Relaxed surfaces of B9Ru14 (P-6)

Miller indices refer to the conventional cell with roughly a = 7.5 Å, c = 15.5 Å. A slab's termination, or an adsorbate's site, needn't be the most stable one. Unless it was free, the lattice is the bulk crystal's, which may come from another functional.

A (0001) slab with N added as an adsorbate (B27NRu42), relaxed in r2SCAN with the first 35 atoms held:
70
Lattice="7.4722 0 0 -3.7361 6.4711 0 0 0 27.8447" pbc="T T F"
Ru 0 0 6
Ru 4.804 0.925 6
Ru 2.135 1.849 6
Ru -0.534 2.773 6
Ru 4.27 3.698 6
Ru 1.601 4.622 6
Ru -1.068 5.547 6
B 3.202 0.616 7.288
B 0.534 1.54 7.288
B 5.338 2.465 7.288
B 2.668 3.39 7.288
B 0 4.314 7.287
B -2.669 5.238 7.288
B 2.135 6.163 7.288
Ru 0 0 8.8
Ru 4.803 0.924 8.8
Ru 2.135 1.849 8.8
Ru -0.533 2.773 8.801
Ru 4.27 3.697 8.8
Ru 1.601 4.623 8.801
Ru -1.068 5.546 8.801
B 3.201 0.617 10.219
B 0.536 1.541 10.219
B 5.338 2.463 10.219
B 2.67 3.391 10.219
B 0 4.314 10.219
B -2.67 5.236 10.219
B 2.134 6.165 10.219
Ru 0 0 11.647
Ru 4.802 0.924 11.647
Ru 2.136 1.85 11.647
Ru -0.533 2.773 11.647
Ru 4.271 3.696 11.647
Ru 1.601 4.623 11.647
Ru -1.068 5.547 11.647
B 3.2 0.617 13.111
B 0.536 1.542 13.101
B 5.338 2.463 13.111
B 2.67 3.391 13.111
B 0 4.314 13.102
B -2.669 5.236 13.101
B 2.133 6.164 13.101
Ru 0 0 14.476
Ru 4.807 0.919 14.48
Ru 2.128 1.849 14.48
Ru -0.527 2.769 14.479
Ru 4.273 3.704 14.48
Ru 1.601 4.63 14.479
Ru -1.074 5.543 14.479
Ru 3.206 0.609 16.567
Ru 0.514 1.498 16.58
Ru 5.342 2.472 16.567
Ru 2.66 3.39 16.567
Ru 0 4.314 16.566
Ru -2.696 5.277 16.58
Ru 2.182 6.168 16.58
B 4.884 0.945 17.991
B 2.113 1.769 17.991
B -0.551 2.75 17.997
B 4.212 3.757 17.991
B 1.631 4.62 17.997
B -1.08 5.574 17.997
Ru 3.302 0.617 19.294
Ru 0.535 1.578 19.331
Ru 5.287 2.552 19.294
Ru 2.619 3.304 19.294
Ru 0 4.314 19.296
Ru -2.638 5.219 19.331
Ru 2.102 6.146 19.331
N 0 0 20.272

A (0001) slab with N added as an adsorbate (B27NRu42), relaxed in r2SCAN with the first 34 atoms held:
70
Lattice="7.4722 0 0 -3.7361 6.4711 0 0 0 27.8447" pbc="T T F"
Ru 0 4.314 6.045
Ru 3.198 0.6 6.054
Ru 0.522 1.469 6.082
Ru 5.354 2.469 6.054
Ru 2.657 3.402 6.054
Ru -2.725 5.284 6.082
Ru 2.203 6.189 6.082
B 4.834 0.916 7.346
B 2.113 1.827 7.346
B -0.509 2.742 7.345
B 4.262 3.728 7.346
B 1.616 4.659 7.345
B -1.107 5.541 7.345
Ru 3.197 0.61 8.772
Ru 0.521 1.491 8.772
Ru 5.346 2.463 8.772
Ru 2.666 3.398 8.772
Ru 0 4.314 8.764
Ru -2.705 5.275 8.772
Ru 2.185 6.176 8.772
Ru 0 0 10.87
Ru 4.802 0.918 10.866
Ru 2.13 1.853 10.866
Ru -0.527 2.771 10.866
Ru 4.276 3.699 10.866
Ru 1.6 4.629 10.866
Ru -1.073 5.542 10.866
B 3.197 0.616 12.227
B 0.537 1.546 12.237
B 5.34 2.46 12.227
B 2.671 3.395 12.227
B 0 4.314 12.237
B -2.666 5.233 12.237
B 2.129 6.163 12.237
Ru 0.001 0 13.701
Ru 4.798 0.925 13.695
Ru 2.136 1.851 13.701
Ru -0.534 2.773 13.701
Ru 4.271 3.696 13.692
Ru 1.603 4.625 13.695
Ru -1.066 5.543 13.695
B 3.192 0.608 15.123
B 0.535 1.54 15.129
B 5.329 2.464 15.125
B 2.674 3.398 15.125
B 0.012 4.31 15.125
B -2.665 5.23 15.125
B 2.132 6.176 15.123
Ru 4.79 0.925 16.542
Ru 4.27 3.697 16.539
Ru 1.609 4.634 16.541
Ru -1.062 5.535 16.541
Ru 2.143 1.855 16.555
Ru -0.543 2.777 16.554
Ru 3.738 6.461 16.554
B 3.147 0.564 18.045
B 0.534 1.54 17.964
B 5.31 2.431 18.05
B 2.653 3.431 18.049
B 0.073 4.292 18.045
B -2.625 5.231 18.05
B 2.118 6.237 18.045
Ru 4.691 0.926 19.342
Ru 4.27 3.698 19.334
Ru 1.659 4.719 19.342
Ru -1.012 5.448 19.342
Ru 0.012 0.007 19.376
Ru 2.124 1.856 19.376
Ru -0.533 2.76 19.376
N 0.534 1.541 20.446

A (0001) slab with O added as an adsorbate (B27ORu42), relaxed in r2SCAN with the first 35 atoms held:
70
Lattice="7.4722 0 0 -3.7361 6.4711 0 0 0 27.8447" pbc="T T F"
Ru 0 0 6
Ru 4.804 0.925 6
Ru 2.135 1.849 6
Ru -0.534 2.773 6
Ru 4.27 3.698 6
Ru 1.601 4.622 6
Ru -1.068 5.547 6
B 3.202 0.616 7.288
B 0.534 1.54 7.288
B 5.338 2.465 7.288
B 2.668 3.39 7.288
B 0 4.314 7.287
B -2.669 5.238 7.288
B 2.135 6.163 7.288
Ru 0 0 8.8
Ru 4.803 0.924 8.8
Ru 2.135 1.849 8.8
Ru -0.533 2.773 8.801
Ru 4.27 3.697 8.8
Ru 1.601 4.623 8.801
Ru -1.068 5.546 8.801
B 3.201 0.617 10.219
B 0.536 1.541 10.219
B 5.338 2.463 10.219
B 2.67 3.391 10.219
B 0 4.314 10.219
B -2.67 5.236 10.219
B 2.134 6.165 10.219
Ru 0 0 11.647
Ru 4.802 0.924 11.647
Ru 2.136 1.85 11.647
Ru -0.533 2.773 11.647
Ru 4.271 3.696 11.647
Ru 1.601 4.623 11.647
Ru -1.068 5.547 11.647
B 3.199 0.616 13.112
B 0.537 1.542 13.102
B 5.339 2.462 13.112
B 2.67 3.393 13.112
B 0 4.314 13.101
B -2.669 5.235 13.102
B 2.132 6.165 13.102
Ru 0 0 14.473
Ru 4.805 0.918 14.479
Ru 2.129 1.851 14.479
Ru -0.525 2.77 14.478
Ru 4.275 3.702 14.479
Ru 1.599 4.631 14.478
Ru -1.074 5.541 14.478
Ru 3.2 0.609 16.564
Ru 0.517 1.496 16.577
Ru 5.345 2.467 16.564
Ru 2.663 3.395 16.564
Ru 0 4.314 16.566
Ru -2.699 5.275 16.577
Ru 2.182 6.171 16.577
B 4.882 0.942 17.989
B 2.111 1.772 17.989
B -0.537 2.738 17.994
B 4.215 3.757 17.989
B 1.634 4.637 17.994
B -1.096 5.568 17.994
Ru 3.301 0.612 19.288
Ru 0.544 1.578 19.329
Ru 5.292 2.553 19.288
Ru 2.616 3.307 19.288
Ru 0 4.314 19.285
Ru -2.642 5.211 19.329
Ru 2.097 6.154 19.329
O 0 0 20.387

A (0001) slab with O added as an adsorbate (B27ORu42), relaxed in r2SCAN with the first 34 atoms held:
70
Lattice="7.4722 0 0 -3.7361 6.4711 0 0 0 27.8447" pbc="T T F"
Ru 0 4.314 6.045
Ru 3.198 0.6 6.054
Ru 0.522 1.469 6.082
Ru 5.354 2.469 6.054
Ru 2.657 3.402 6.054
Ru -2.725 5.284 6.082
Ru 2.203 6.189 6.082
B 4.834 0.916 7.346
B 2.113 1.827 7.346
B -0.509 2.742 7.345
B 4.262 3.728 7.346
B 1.616 4.659 7.345
B -1.107 5.541 7.345
Ru 3.197 0.61 8.772
Ru 0.521 1.491 8.772
Ru 5.346 2.463 8.772
Ru 2.666 3.398 8.772
Ru 0 4.314 8.764
Ru -2.705 5.275 8.772
Ru 2.185 6.176 8.772
Ru 0 0 10.87
Ru 4.802 0.918 10.866
Ru 2.13 1.853 10.866
Ru -0.527 2.771 10.866
Ru 4.276 3.699 10.866
Ru 1.6 4.629 10.866
Ru -1.073 5.542 10.866
B 3.197 0.616 12.227
B 0.537 1.546 12.237
B 5.34 2.46 12.227
B 2.671 3.395 12.227
B 0 4.314 12.237
B -2.666 5.233 12.237
B 2.129 6.163 12.237
Ru 0 0 13.699
Ru 4.801 0.924 13.699
Ru 2.136 1.851 13.694
Ru -0.532 2.776 13.696
Ru 4.272 3.694 13.696
Ru 1.601 4.622 13.7
Ru -1.07 5.547 13.696
B 3.194 0.617 15.128
B 0.538 1.547 15.128
B 5.347 2.464 15.127
B 2.673 3.384 15.128
B -0.005 4.323 15.129
B -2.674 5.229 15.127
B 2.134 6.164 15.132
Ru 2.135 1.849 16.546
Ru -0.528 2.777 16.546
Ru 4.271 3.69 16.547
Ru -1.075 5.55 16.546
Ru 0.012 0.003 16.55
Ru 4.794 0.934 16.55
Ru 1.598 4.61 16.55
B 2.135 6.163 17.965
B 3.206 0.6 18.064
B 0.518 1.545 18.065
B 5.393 2.446 18.056
B 2.68 3.401 18.065
B -0.012 4.372 18.056
B -2.714 5.199 18.056
Ru 2.135 1.849 19.336
Ru -0.48 2.849 19.345
Ru 4.308 3.613 19.345
Ru -1.16 5.556 19.345
Ru 4.829 0.909 19.376
Ru 1.601 4.653 19.375
Ru 3.709 6.457 19.376
O 2.134 6.163 20.615
